Relaxed point defects in Ca4As2O (I4/mmm)

Each is one defect in a periodic cell, named by the atoms that it adds and removes. Nearby atoms may have rearranged, and its site needn't be the most stable one. Unless it was free, the lattice is the bulk crystal's, which may come from another functional.

One O vacancy (As14Ca28O6, charge +2), loosely relaxed in r2SCAN+rVV10:
48
Lattice="9.0386 -4.5193 0 2.2596 6.7789 -7.6643 2.2596 6.7789 7.6643" pbc="T T T"
As 9.102 4.462 -5.575
As 4.459 4.578 -5.578
Ca 6.776 2.249 -5.03
Ca 6.779 6.786 -5.031
Ca 11.293 2.256 -4.81
Ca 9.022 -0.005 -2.636
Ca 4.554 4.535 -2.619
Ca 9.007 4.516 -2.615
Ca 4.525 9.038 -2.642
As 2.184 2.183 -2.079
As 6.764 2.252 -2.112
As 6.796 6.784 -2.113
As 11.372 6.846 -2.083
As 2.266 6.775 -2.034
Ca 9.032 -2.171 0.001
Ca 2.346 -0.004 -0.002
O 4.517 -0.005 -0.002
Ca 6.766 0.012 -0.003
O 9.03 -0.007 -0.004
Ca 4.523 2.272 -0.007
Ca 9.024 2.257 -0.008
Ca 2.268 4.53 -0.004
O 4.521 4.517 -0.005
Ca 6.78 4.518 -0.003
O 9.039 4.52 -0.004
Ca 11.293 4.507 -0.004
Ca 4.537 6.78 0.002
Ca 9.038 6.765 0
O 4.531 9.044 -0.002
Ca 6.794 9.024 -0.003
O 9.043 9.041 -0.003
Ca 11.214 9.04 -0.004
Ca 4.528 11.208 -0.008
As 11.296 2.262 2.029
As 2.191 2.191 2.073
As 6.764 2.251 2.107
As 6.798 6.784 2.107
As 11.376 6.853 2.074
Ca 9.034 -0.002 2.635
Ca 4.555 4.521 2.609
Ca 9.009 4.501 2.613
Ca 4.54 9.042 2.63
Ca 2.269 6.779 4.806
Ca 6.783 2.248 5.028
Ca 6.784 6.789 5.027
As 9.102 4.458 5.57
As 4.461 4.572 5.57
Ca 6.781 4.518 7.663

One O vacancy (As14Ca28O6, charge +1, atomic moments summing to 0.2 μB), relaxed in r2SCAN+rVV10:
48
Lattice="9.0386 -4.5193 0 2.2596 6.7789 -7.6643 2.2596 6.7789 7.6643" pbc="T T T"
As 9.07 4.487 -5.581
As 4.49 4.552 -5.579
Ca 6.784 2.249 -5.033
Ca 6.779 6.786 -5.034
Ca 2.263 6.775 -4.854
Ca 9.028 -0.009 -2.632
Ca 4.539 4.525 -2.62
Ca 9.024 4.516 -2.619
Ca 4.531 9.049 -2.633
As 2.221 2.223 -2.089
As 6.771 2.252 -2.102
As 6.792 6.78 -2.103
As 11.342 6.808 -2.088
As 2.262 6.776 -2.045
Ca 9.038 -2.217 -0.003
Ca 2.302 0.005 -0.003
O 4.509 -0.003 -0.002
Ca 6.769 0.006 -0.004
O 9.032 -0.014 -0.004
Ca 4.52 2.266 -0.004
Ca 9.027 2.254 -0.003
Ca 2.265 4.525 -0.004
O 4.522 4.519 -0.002
Ca 6.78 4.518 -0.003
O 9.039 4.517 -0.005
Ca 11.296 4.511 -0.003
Ca 4.534 6.782 -0.003
Ca 9.041 6.77 -0.002
Ca 6.792 9.03 -0.002
O 9.052 9.039 -0.003
Ca 11.259 9.032 -0.002
O 4.529 9.051 -0.002
Ca 4.524 11.254 -0.004
As 2.26 6.779 2.037
As 2.22 2.23 2.081
As 6.769 2.256 2.099
As 6.791 6.783 2.097
As 11.341 6.813 2.082
Ca 9.029 -0.013 2.626
Ca 4.537 4.52 2.614
Ca 9.023 4.511 2.615
Ca 4.532 9.046 2.625
Ca 2.26 6.78 4.847
Ca 6.782 2.251 5.029
Ca 6.777 6.787 5.028
As 9.071 4.483 5.574
As 4.492 4.55 5.575
Ca 6.781 4.518 7.662

One As vacancy (As13Ca28O7, charge +3), relaxed in r2SCAN+rVV10:
48
Lattice="9.0386 -4.5193 0 2.2596 6.7789 -7.6643 2.2596 6.7789 7.6643" pbc="T T T"
Ca 6.783 4.519 -7.627
O 2.263 6.779 -7.563
As 4.487 4.541 -5.536
As 9.078 4.5 -5.534
Ca 2.268 6.774 -5.196
Ca 6.859 2.231 -5.037
Ca 6.703 6.807 -5.034
Ca 8.822 -0.221 -2.604
Ca 4.735 4.29 -2.623
Ca 8.824 4.746 -2.619
Ca 4.734 9.265 -2.609
As 6.876 2.23 -2.101
As 2.266 2.299 -2.085
As 11.296 6.735 -2.084
As 6.686 6.808 -2.101
O 9.063 0.015 -0.185
O 4.5 4.54 -0.175
O 9.059 4.501 -0.174
O 4.496 9.023 -0.187
Ca 9.018 -2.271 -0.007
Ca 2.271 0.021 -0.026
O 4.532 0.004 -0.003
Ca 6.779 -0.031 0.049
Ca 4.551 2.251 0.023
Ca 6.779 4.519 0.009
Ca 9.007 6.787 0.025
O 9.031 9.034 0.003
Ca 11.292 9.018 -0.027
Ca 6.782 9.071 0.048
Ca 4.545 11.309 -0.01
Ca 8.932 2.25 0.082
Ca 2.259 4.387 0.1
Ca 11.301 4.651 0.101
Ca 4.627 6.79 0.078
As 2.259 6.78 1.93
As 2.244 2.255 2.135
As 6.776 2.272 2.105
As 6.784 6.771 2.105
As 11.319 6.787 2.132
Ca 9.009 -0.075 2.706
Ca 4.592 4.534 2.676
Ca 8.966 4.501 2.679
Ca 4.554 9.11 2.704
Ca 2.265 6.784 4.944
Ca 6.765 2.269 5.058
Ca 6.8 6.776 5.058
As 9.02 4.451 5.58
As 4.545 4.582 5.581

One As vacancy (As13Ca28O7, charge +1), loosely relaxed in r2SCAN+rVV10:
48
Lattice="9.0386 -4.5193 0 2.2596 6.7789 -7.6643 2.2596 6.7789 7.6643" pbc="T T T"
Ca 6.783 4.519 -7.652
O 2.261 6.778 -7.6
As 4.511 4.523 -5.531
As 9.048 4.518 -5.535
Ca 6.822 2.239 -5.046
Ca 2.264 6.772 -4.971
Ca 6.741 6.797 -5.041
Ca 8.932 -0.125 -2.618
Ca 4.61 4.401 -2.622
Ca 8.948 4.642 -2.622
Ca 4.626 9.166 -2.612
As 6.8 2.244 -2.11
As 2.26 2.264 -2.109
As 6.764 6.794 -2.115
As 11.301 6.78 -2.106
O 9.04 -0.001 -0.052
O 4.513 4.525 -0.077
O 9.046 4.515 -0.058
O 4.522 9.039 -0.086
Ca 9.031 -2.272 0.031
Ca 2.258 0.005 0.008
O 4.519 0.001 0.004
Ca 6.773 -0.01 0.027
Ca 4.526 2.255 0.015
Ca 9.015 2.254 -0.02
Ca 2.257 4.479 0
Ca 6.78 4.52 0.011
Ca 11.303 4.561 -0.006
Ca 4.541 6.786 -0.025
Ca 9.031 6.786 0.023
O 9.041 9.038 0.016
Ca 11.303 9.034 0.005
Ca 6.787 9.052 0.023
Ca 4.528 11.309 0.028
As 2.263 6.78 2.027
As 2.258 2.262 2.122
As 6.787 2.268 2.099
As 6.767 6.775 2.096
As 11.311 6.772 2.115
Ca 9.048 -0.003 2.634
Ca 4.538 4.542 2.62
Ca 9.033 4.491 2.621
Ca 4.517 9.038 2.641
Ca 6.785 2.265 5.041
Ca 11.298 2.265 5.013
Ca 6.783 6.773 5.045
As 4.527 4.539 5.555
As 9.036 4.498 5.555

One As vacancy (As13Ca28O7, charge +2, atomic moments summing to 0.2 μB), loosely relaxed in r2SCAN+rVV10:
48
Lattice="9.0386 -4.5193 0 2.2596 6.7789 -7.6643 2.2596 6.7789 7.6643" pbc="T T T"
Ca 6.782 4.519 -7.63
O 2.262 6.778 -7.5
As 4.501 4.52 -5.519
As 9.064 4.522 -5.522
Ca 2.266 6.774 -5.083
Ca 6.843 2.24 -5.041
Ca 6.72 6.796 -5.036
Ca 8.883 -0.167 -2.605
Ca 4.673 4.352 -2.623
Ca 8.887 4.687 -2.617
Ca 4.673 9.213 -2.605
As 6.828 2.229 -2.1
As 2.255 2.273 -2.096
As 6.734 6.811 -2.101
As 11.3 6.771 -2.097
O 9.049 0.005 -0.164
O 4.506 4.53 -0.175
O 9.054 4.509 -0.164
O 4.512 9.031 -0.164
Ca 9.023 -2.272 0.024
Ca 2.264 0.01 0.004
O 4.525 0.003 0.009
Ca 6.776 -0.022 0.04
Ca 4.537 2.253 0.018
Ca 8.984 2.253 0.01
Ca 2.256 4.44 0.035
Ca 6.78 4.521 0.004
Ca 11.304 4.601 0.032
Ca 4.575 6.785 0.009
Ca 9.02 6.786 0.025
O 9.037 9.034 0.019
Ca 11.299 9.026 0.004
Ca 6.786 9.063 0.04
Ca 4.538 11.308 0.02
As 2.261 6.782 1.972
As 2.261 2.275 2.13
As 6.79 2.276 2.098
As 6.768 6.766 2.102
As 11.303 6.764 2.13
Ca 9.036 -0.035 2.677
Ca 4.567 4.542 2.654
Ca 8.995 4.495 2.656
Ca 4.532 9.071 2.676
Ca 2.263 6.78 4.969
Ca 6.772 2.267 5.054
Ca 6.789 6.777 5.057
As 9.031 4.464 5.566
As 4.535 4.567 5.566

One Ca vacancy (As14Ca27O7, charge -2), loosely relaxed in r2SCAN+rVV10:
48
Lattice="9.0386 -4.5193 0 2.2596 6.7789 -7.6643 2.2596 6.7789 7.6643" pbc="T T T"
As 4.484 4.525 -5.569
As 8.918 4.536 -5.463
Ca 11.293 2.401 -5.148
Ca 6.773 6.781 -5.054
Ca 6.812 2.265 -5.04
Ca 4.477 4.513 -2.636
Ca 9.021 4.518 -2.585
Ca 4.528 9.048 -2.591
Ca 9.053 -0.142 -2.536
As 2.377 2.252 -2.199
As 6.812 2.237 -2.104
As 11.293 2.254 -2.136
As 6.779 6.779 -2.1
As 11.3 6.777 -2.132
Ca 6.86 -0.264 -0.01
O 4.517 -0.002 -0.009
O 9.04 0.015 0.009
Ca 2.171 0.262 0.002
Ca 4.673 2.225 -0.003
Ca 9.042 2.218 -0.002
Ca 2.179 4.242 -0.005
O 4.499 4.492 -0.003
O 9.038 4.525 0.001
Ca 11.295 4.518 -0.004
Ca 6.779 4.563 -0.004
Ca 4.425 6.738 -0.005
Ca 9.127 6.815 -0.006
O 4.515 9.029 -0.005
Ca 6.773 8.99 -0.007
O 13.546 9.021 -0.012
O 9.051 9.061 -0.007
Ca 11.369 9.317 -0.006
Ca 4.513 11.337 -0.004
Ca 8.882 11.329 -0.005
As 6.808 2.244 2.094
As 2.261 6.783 2.124
As 6.77 6.78 2.086
As 11.298 6.79 2.117
As 2.376 2.26 2.196
Ca 9.057 -0.145 2.516
Ca 4.477 4.507 2.629
Ca 9.024 4.513 2.589
Ca 4.528 9.038 2.582
Ca 6.823 2.274 5.029
Ca 6.775 6.779 5.042
Ca 11.281 2.412 5.134
As 8.923 4.533 5.463
As 4.481 4.53 5.563

One interstitial O atom (As14Ca28O8, charge -2), relaxed in r2SCAN+rVV10:
50
Lattice="9.0386 -4.5193 0 2.2596 6.7789 -7.6643 2.2596 6.7789 7.6643" pbc="T T T"
Ca 6.704 4.523 -7.614
As 4.448 4.524 -5.578
As 9.026 4.509 -5.573
Ca 6.823 2.21 -5.075
Ca 11.243 2.195 -5.088
Ca 6.782 6.779 -5.055
Ca 9.005 -0.332 -2.774
Ca 9.011 4.539 -2.65
Ca 4.549 9.023 -2.653
Ca 4.571 4.456 -2.641
As 2.297 6.73 -2.175
As 11.268 6.814 -2.177
As 6.784 2.226 -2.131
As 6.785 6.774 -2.116
As 2.493 2.217 -1.997
O 9.066 4.501 -0.217
O 4.495 9.054 -0.218
Ca 9.065 2.215 -0.131
Ca 2.288 4.461 -0.11
Ca 11.299 4.519 -0.146
Ca 11.276 9.09 -0.114
Ca 4.498 11.34 -0.132
O 9.039 -4.481 -0.004
Ca 2.267 0.031 -0.01
Ca 6.778 -0.029 -0.016
O 9.045 -0.041 0.003
Ca 4.598 2.252 0.047
O 4.573 4.515 -0.004
Ca 4.524 6.775 -0.047
Ca 9.04 6.78 -0.043
O 8.99 9.04 0.004
Ca 9.039 -2.261 0.072
Ca 6.833 4.512 0.053
Ca 6.729 9.042 0.051
O 4.523 -0.001 0.205
As 2.273 6.617 1.904
As 11.287 6.94 1.912
As 2.266 2.275 2.092
As 6.847 2.265 2.086
As 6.775 6.78 2.052
Ca 9.09 0.06 2.577
Ca 4.48 4.563 2.588
Ca 9.396 4.472 2.76
Ca 4.18 9.072 2.753
O 11.303 4.522 3.845
Ca 11.346 2.592 4.89
Ca 6.734 2.323 5.024
Ca 6.784 6.775 4.972
As 4.528 4.548 5.536
As 8.81 4.555 5.672

One interstitial O atom (As14Ca28O8, charge -1, atomic moments summing to 0.6 μB), loosely relaxed in r2SCAN+rVV10:
50
Lattice="9.0386 -4.5193 0 2.2596 6.7789 -7.6643 2.2596 6.7789 7.6643" pbc="T T T"
Ca 6.736 4.54 -7.63
As 9.026 4.54 -5.558
As 4.476 4.554 -5.579
Ca 6.831 2.252 -5.062
Ca 6.78 6.786 -5.062
Ca 11.245 2.23 -5.047
Ca 9.018 -0.479 -2.876
Ca 4.568 4.486 -2.662
Ca 9.027 4.574 -2.649
Ca 4.529 9.062 -2.646
As 11.282 6.808 -2.159
As 6.753 2.266 -2.119
As 2.305 6.754 -2.138
As 6.796 6.788 -2.114
As 2.41 2.253 -2.025
Ca 9.044 2.224 -0.156
Ca 2.271 4.474 -0.112
O 9.064 4.512 -0.127
Ca 11.301 4.533 -0.084
Ca 4.544 6.788 -0.059
O 4.498 9.061 -0.114
Ca 11.286 9.088 -0.083
Ca 4.508 11.343 -0.08
Ca 2.265 0.031 -0.005
Ca 6.787 -0.007 -0.023
Ca 4.577 2.271 0.033
Ca 6.815 4.53 0.038
Ca 9.038 6.795 -0.014
Ca 6.747 9.067 0.045
O 9.008 9.057 -0.017
Ca 9.03 -2.252 0.081
O 4.527 0.02 0.131
O 9.048 -0.02 0.084
O 4.545 4.534 0.052
As 2.272 6.656 1.945
As 11.292 6.947 1.962
As 2.277 2.289 2.095
As 6.825 2.281 2.089
As 6.775 6.797 2.08
Ca 9.039 0.035 2.586
Ca 4.535 4.538 2.6
Ca 9.246 4.439 2.676
Ca 4.292 9.021 2.682
O 11.293 4.194 3.542
Ca 11.325 2.471 4.938
Ca 6.738 2.296 5.037
Ca 6.791 6.785 5
As 4.533 4.56 5.539
As 8.894 4.561 5.632
O 11.303 2.304 7.608

One interstitial As atom (As15Ca28O7, charge +1), relaxed in r2SCAN+rVV10:
50
Lattice="9.0386 -4.5193 0 2.2596 6.7789 -7.6643 2.2596 6.7789 7.6643" pbc="T T T"
O 11.252 2.28 -7.563
Ca 6.738 4.533 -7.593
As 4.483 4.511 -5.584
As 9.002 4.558 -5.54
Ca 6.867 2.216 -5.059
Ca 11.255 2.371 -5.072
Ca 6.707 6.838 -5.036
As 4.432 6.408 -2.999
Ca 4.488 3.689 -2.822
Ca 4.495 9.308 -2.696
Ca 8.955 -0.054 -2.601
Ca 8.998 4.62 -2.618
As 2.158 2.171 -2.092
As 6.827 2.2 -2.077
As 11.158 2.395 -2.068
As 11.234 6.835 -2.077
As 6.838 6.912 -2.039
O 9.006 0.02 -0.053
Ca 2.237 4.537 -0.06
Ca 8.997 -2.235 0.021
Ca 2.213 0.013 0.012
Ca 6.739 0.009 0.033
Ca 6.717 4.533 -0.017
O 8.984 4.546 0.006
Ca 11.248 4.574 0.018
Ca 4.478 6.766 0.029
Ca 11.258 9.068 0.003
O 4.476 0.011 0.097
Ca 4.476 2.262 0.136
Ca 8.98 2.277 0.057
Ca 9.005 6.805 0.075
O 4.466 9.044 0.105
Ca 6.729 9.064 0.066
O 9 9.057 0.103
Ca 4.466 11.319 0.09
O 4.483 4.506 0.185
As 6.761 2.275 2.122
As 11.229 2.282 2.091
As 2.194 2.378 2.055
As 6.736 6.801 2.132
As 11.257 6.799 2.131
Ca 9.009 0.032 2.622
Ca 8.976 4.528 2.632
Ca 4.472 4.562 2.62
Ca 4.367 8.958 2.584
Ca 11.23 2.253 5.04
Ca 6.756 2.365 5.04
Ca 6.73 6.682 5.056
As 4.472 4.549 5.604
As 8.983 4.527 5.596

One interstitial As atom (As15Ca28O7, charge +3), relaxed in r2SCAN+rVV10:
50
Lattice="9.0386 -4.5193 0 2.2596 6.7789 -7.6643 2.2596 6.7789 7.6643" pbc="T T T"
As 9.045 4.519 -5.647
As 4.586 4.555 -5.602
Ca 6.751 2.321 -5.076
Ca 2.325 6.864 -5.059
Ca 6.783 6.778 -5.028
Ca 9.061 4.533 -2.68
Ca 4.548 4.624 -2.665
Ca 4.504 9.028 -2.682
Ca 9.039 0.448 -2.576
As 2.165 2.275 -2.216
As 6.748 2.309 -2.139
As 11.314 2.32 -2.078
As 11.285 6.709 -2.082
As 6.78 6.781 -2.128
O 4.522 -0.002 -0.246
Ca 9.04 -2.262 -0.1
O 9.034 0.033 -0.058
O 4.486 4.518 -0.073
Ca 6.747 4.531 -0.132
Ca 6.815 9.024 -0.13
O 9.073 9.039 -0.061
Ca 2.265 -0.02 -0.039
Ca 6.775 0.024 -0.04
Ca 4.533 2.257 -0.028
Ca 2.243 4.526 -0.036
Ca 4.529 6.785 -0.012
Ca 9.033 6.773 -0.007
Ca 11.313 9.026 -0.027
Ca 9.011 2.295 0.075
O 9.011 4.528 0.093
Ca 11.302 4.525 0.063
O 4.553 9.03 0.096
Ca 4.55 11.264 0.077
As 2.26 2.265 2.018
As 6.726 2.234 2.056
As 6.772 6.774 2.055
As 11.29 2.274 2.17
As 11.313 6.784 2.155
Ca 8.669 4.53 2.497
Ca 4.899 9.044 2.504
Ca 8.984 -0.096 2.598
Ca 4.559 4.449 2.592
As 11.291 4.489 3.902
Ca 6.765 2.152 4.992
Ca 6.775 6.779 5.002
Ca 2.26 6.306 5.101
As 4.565 4.467 5.527
As 9.149 4.49 5.451
Ca 6.763 4.518 7.637
O 2.269 6.741 7.599

One interstitial As atom (As15Ca28O7, charge -1), relaxed in r2SCAN+rVV10:
50
Lattice="9.0386 -4.5193 0 2.2596 6.7789 -7.6643 2.2596 6.7789 7.6643" pbc="T T T"
As 4.463 4.487 -5.565
As 9.038 4.597 -5.571
As 9.04 1.158 -5.353
Ca 6.766 6.73 -5.069
Ca 6.601 2.468 -4.9
Ca 2.429 7.015 -4.901
Ca 9.041 -0.044 -2.741
Ca 4.471 4.488 -2.585
Ca 8.983 4.579 -2.607
Ca 4.618 9.143 -2.578
As 2.285 6.63 -2.083
As 6.749 6.714 -2.13
As 11.304 6.735 -2.075
As 2.328 2.199 -2.044
As 6.723 2.226 -2.037
Ca 11.302 4.295 -0.186
O 9.03 4.463 -0.242
O 4.548 8.994 -0.214
O 9.016 8.989 -0.221
Ca 11.298 9.168 -0.18
Ca 9.075 -2.292 -0.068
Ca 9.007 2.202 -0.063
Ca 6.783 8.991 -0.052
Ca 2.237 -0.101 -0.042
O 4.507 -0.055 0.021
Ca 6.78 -0.046 0.009
Ca 4.521 2.212 0.015
Ca 2.263 4.472 0.008
O 4.537 4.48 0.019
Ca 6.807 4.526 -0.041
Ca 4.545 6.735 -0.046
Ca 9.017 11.246 -0.043
O 9.041 -0.045 0.057
Ca 9.27 6.729 0.299
Ca 4.289 11.253 0.309
As 2.288 2.223 2.098
As 6.754 2.21 2.096
As 2.269 6.611 2.091
As 6.834 6.72 2.099
As 11.295 5.528 2.306
Ca 9.039 -0.047 2.599
Ca 4.542 4.47 2.595
Ca 8.867 4.195 2.765
Ca 4.69 8.733 2.763
Ca 6.688 2.069 5.084
Ca 2.32 6.621 5.062
Ca 6.832 6.717 5.078
As 4.566 4.486 5.529
As 9.027 4.573 5.589
O 2.274 6.742 7.432

One interstitial As atom (As15Ca28O7, charge -3), relaxed in r2SCAN+rVV10:
50
Lattice="9.0386 -4.5193 0 2.2596 6.7789 -7.6643 2.2596 6.7789 7.6643" pbc="T T T"
Ca 6.574 4.542 -7.575
As 4.483 4.642 -5.523
As 9.019 4.603 -5.496
Ca 6.874 2.382 -5.068
Ca 11.316 2.5 -5.044
Ca 6.785 6.778 -5.039
Ca 9.074 0.431 -2.856
Ca 4.644 4.569 -2.553
Ca 9.17 4.553 -2.495
Ca 4.402 9.008 -2.497
As 6.881 2.375 -2.089
As 11.231 6.723 -2.081
As 2.343 6.832 -2.077
As 2.834 2.234 -2.03
As 6.782 6.783 -2.014
Ca 9.034 -2.257 -1.183
O 9.027 -0.083 -0.496
Ca 2.254 4.283 -0.126
Ca 11.311 9.276 -0.12
Ca 6.804 -0.163 -0.041
Ca 2.234 0.163 -0.033
Ca 9.101 2.184 0.01
Ca 6.838 4.58 0.043
Ca 4.462 11.377 -0.001
Ca 4.733 2.227 0.062
O 4.589 4.497 0.071
Ca 4.397 6.749 0.14
Ca 9.172 6.803 0.142
Ca 6.726 8.979 0.056
O 8.977 9.052 0.097
O 4.519 -0.001 0.189
O 9.083 4.5 0.213
O 4.48 9.057 0.222
Ca 11.298 4.516 0.754
As 2.14 6.186 1.948
As 11.45 7.367 1.95
As 6.807 2.149 2.134
As 6.778 6.777 2.13
As 2.292 2.183 2.164
Ca 9.038 -0.249 2.613
Ca 4.434 4.369 2.586
Ca 8.67 4.374 2.813
Ca 4.859 9.197 2.799
As 11.279 4.528 3.684
Ca 2.236 6.364 4.805
Ca 6.752 6.755 5.034
Ca 6.662 2.21 5.113
As 4.427 4.401 5.574
As 8.455 4.536 5.648
O 11.315 2.351 7.163

One interstitial As atom (As15Ca28O7, charge +2, atomic moments summing to 0.5 μB), loosely relaxed in r2SCAN+rVV10:
50
Lattice="9.0386 -4.5193 0 2.2596 6.7789 -7.6643 2.2596 6.7789 7.6643" pbc="T T T"
As 4.558 4.534 -5.593
As 9.041 4.539 -5.63
Ca 6.771 2.3 -5.091
Ca 2.289 6.834 -5.083
Ca 6.777 6.775 -5.052
Ca 9.047 0.435 -2.676
Ca 9.052 4.537 -2.684
Ca 4.559 4.619 -2.664
Ca 4.505 9.005 -2.685
As 2.263 2.304 -2.139
As 6.744 2.321 -2.148
As 11.261 6.692 -2.134
As 2.276 6.832 -2.121
As 6.774 6.789 -2.145
O 4.519 0.005 -0.207
Ca 9.042 -2.264 -0.062
O 9.03 0.022 -0.078
O 4.507 4.518 -0.073
Ca 6.769 4.54 -0.086
Ca 6.798 9.025 -0.071
O 9.059 9.047 -0.111
Ca 11.312 9.036 -0.06
Ca 2.259 -0.03 -0.044
Ca 6.778 0.041 -0.041
Ca 4.532 2.264 -0.004
Ca 2.246 4.538 -0.028
Ca 11.302 4.522 0.015
Ca 4.524 6.78 -0.014
Ca 9.041 6.787 -0.029
Ca 9.028 2.286 0.053
O 9.03 4.532 0.083
O 4.536 9.032 0.079
Ca 4.529 11.277 0.062
As 2.265 2.248 2.038
As 11.304 6.888 2.039
As 6.758 2.258 2.068
As 2.265 6.722 2.082
As 6.776 6.788 2.078
Ca 8.888 4.581 2.506
Ca 4.66 9.055 2.52
Ca 8.999 -0.078 2.566
Ca 4.576 4.472 2.571
As 11.278 4.388 4.377
Ca 6.744 2.171 4.996
Ca 2.266 6.175 5.007
Ca 6.777 6.798 5.009
As 4.591 4.444 5.511
As 9.054 4.541 5.509
O 2.271 6.749 7.543
Ca 6.77 4.521 7.655

One interstitial As atom (As15Ca28O7, charge -2, atomic moments summing to 0.5 μB), relaxed in r2SCAN+rVV10:
50
Lattice="9.0386 -4.5193 0 2.2596 6.7789 -7.6643 2.2596 6.7789 7.6643" pbc="T T T"
As 4.497 4.629 -5.529
As 9.017 4.574 -5.486
Ca 6.831 2.39 -5.042
Ca 11.36 2.521 -4.999
Ca 6.781 6.764 -5.039
Ca 9.101 0.569 -2.756
Ca 4.604 4.574 -2.555
Ca 9.127 4.572 -2.481
Ca 4.447 9.009 -2.491
As 2.774 2.22 -2.062
As 6.847 2.367 -2.076
As 11.243 6.706 -2.034
As 6.779 6.768 -2.016
As 2.341 6.863 -2.03
Ca 9.033 -2.227 -1.245
O 9.03 -0.083 -0.485
Ca 2.243 4.287 -0.07
Ca 11.321 9.24 -0.069
Ca 6.807 -0.185 -0.024
Ca 2.23 0.157 -0.037
Ca 4.704 2.213 0.047
Ca 6.809 4.567 0.024
Ca 6.75 8.965 0.038
Ca 4.503 11.374 0.005
O 4.525 -0.025 0.112
Ca 9.067 2.185 0.058
O 4.557 4.489 0.075
Ca 4.417 6.744 0.147
O 8.996 9.028 0.137
Ca 8.857 11.297 0.071
O 9.054 4.488 0.172
Ca 9.155 6.784 0.197
O 4.509 9.055 0.185
Ca 11.302 4.506 0.552
As 2.133 6.261 2.006
As 11.479 7.327 2.03
As 6.788 2.114 2.126
As 6.775 6.747 2.143
As 2.309 2.185 2.169
Ca 4.446 4.369 2.606
Ca 9.033 -0.262 2.665
Ca 8.637 4.33 2.776
Ca 4.893 9.146 2.757
As 11.256 4.857 3.436
Ca 2.221 6.396 4.843
Ca 6.683 2.153 5.11
Ca 6.771 6.73 5.069
As 4.444 4.414 5.581
As 8.513 4.446 5.62
O 11.312 2.372 7.153

One interstitial Ca atom (As14Ca29O7, charge +2), loosely relaxed in r2SCAN+rVV10:
50
Lattice="9.0386 -4.5193 0 2.2596 6.7789 -7.6643 2.2596 6.7789 7.6643" pbc="T T T"
As 9.07 4.539 -5.603
As 4.604 4.561 -5.574
Ca 6.808 2.345 -5.065
Ca 2.316 6.88 -5.051
Ca 6.783 6.772 -5.047
Ca 9.057 4.548 -2.638
Ca 4.515 4.625 -2.627
Ca 4.499 9.013 -2.642
Ca 9.078 0.538 -2.524
As 2.285 2.285 -2.166
As 6.768 2.332 -2.12
As 11.27 6.668 -2.05
As 6.781 6.784 -2.109
As 2.295 6.878 -2.054
O 4.519 -0.001 -0.176
Ca 9.037 -2.261 -0.122
O 9.031 0.041 -0.083
Ca 4.506 2.262 -0.054
Ca 6.747 4.54 -0.129
Ca 6.818 9.015 -0.122
Ca 2.265 -0.007 -0.043
Ca 6.773 0.004 -0.047
Ca 2.248 4.523 -0.001
O 4.5 4.529 -0.017
O 9.061 9.026 -0.011
Ca 11.309 9.036 -0.002
Ca 11.303 4.517 0.118
Ca 4.505 6.788 0.068
Ca 9.058 6.767 0.065
Ca 4.534 11.265 0.147
Ca 9.024 2.292 0.151
O 9.002 4.524 0.176
O 4.565 9.033 0.174
As 6.695 2.217 2.083
As 2.244 2.257 2.058
As 6.786 6.774 2.098
As 11.265 2.194 2.182
As 11.32 6.851 2.189
Ca 9 -0.113 2.624
Ca 4.496 4.434 2.6
Ca 8.509 4.49 2.565
Ca 5.04 9.06 2.562
Ca 11.294 4.519 3.816
Ca 6.799 2.15 5.039
Ca 6.78 6.786 5.041
Ca 2.23 6.253 5.135
As 4.542 4.434 5.543
As 9.009 4.488 5.485
Ca 6.799 4.513 7.62
O 2.268 6.74 7.586

O in place of one As atom (As13Ca28O8, charge +1), loosely relaxed in r2SCAN+rVV10:
49
Lattice="9.0386 -4.5193 0 2.2596 6.7789 -7.6643 2.2596 6.7789 7.6643" pbc="T T T"
Ca 6.785 4.519 -7.629
O 2.264 6.778 -7.561
As 4.475 4.523 -5.546
As 9.092 4.515 -5.549
Ca 6.844 2.215 -5.062
Ca 2.268 6.773 -5.102
Ca 6.723 6.819 -5.06
Ca 8.838 -0.213 -2.623
Ca 4.701 4.292 -2.641
Ca 8.861 4.746 -2.64
Ca 4.726 9.252 -2.622
As 6.829 2.219 -2.128
As 2.258 2.264 -2.096
As 6.736 6.814 -2.131
As 11.31 6.768 -2.094
O 2.263 6.779 -1.226
O 9.04 0 -0.198
Ca 9.159 2.263 -0.187
Ca 11.302 4.379 -0.161
O 4.525 4.517 -0.202
O 9.038 4.522 -0.205
Ca 2.262 4.659 -0.161
Ca 4.405 6.776 -0.186
O 4.523 9.035 -0.196
Ca 9.073 -2.241 0.046
Ca 2.265 -0.007 -0.002
Ca 4.484 2.274 0.038
Ca 6.782 4.519 0.017
Ca 9.077 6.764 0.036
Ca 11.301 9.042 -0.005
Ca 4.491 11.277 0.046
O 4.525 0.007 0.076
Ca 6.79 0.043 0.059
Ca 6.774 8.994 0.057
O 9.041 9.03 0.079
As 2.247 2.287 2.113
As 6.809 2.287 2.066
As 2.263 6.778 2.138
As 6.759 6.752 2.07
As 11.317 6.752 2.108
Ca 9.045 4.417 2.636
Ca 4.523 4.615 2.633
Ca 9.108 0.055 2.651
Ca 4.46 8.977 2.651
Ca 6.756 2.273 5.02
Ca 6.806 6.771 5.021
Ca 2.265 6.781 5.056
As 9.012 4.468 5.592
As 4.555 4.566 5.593
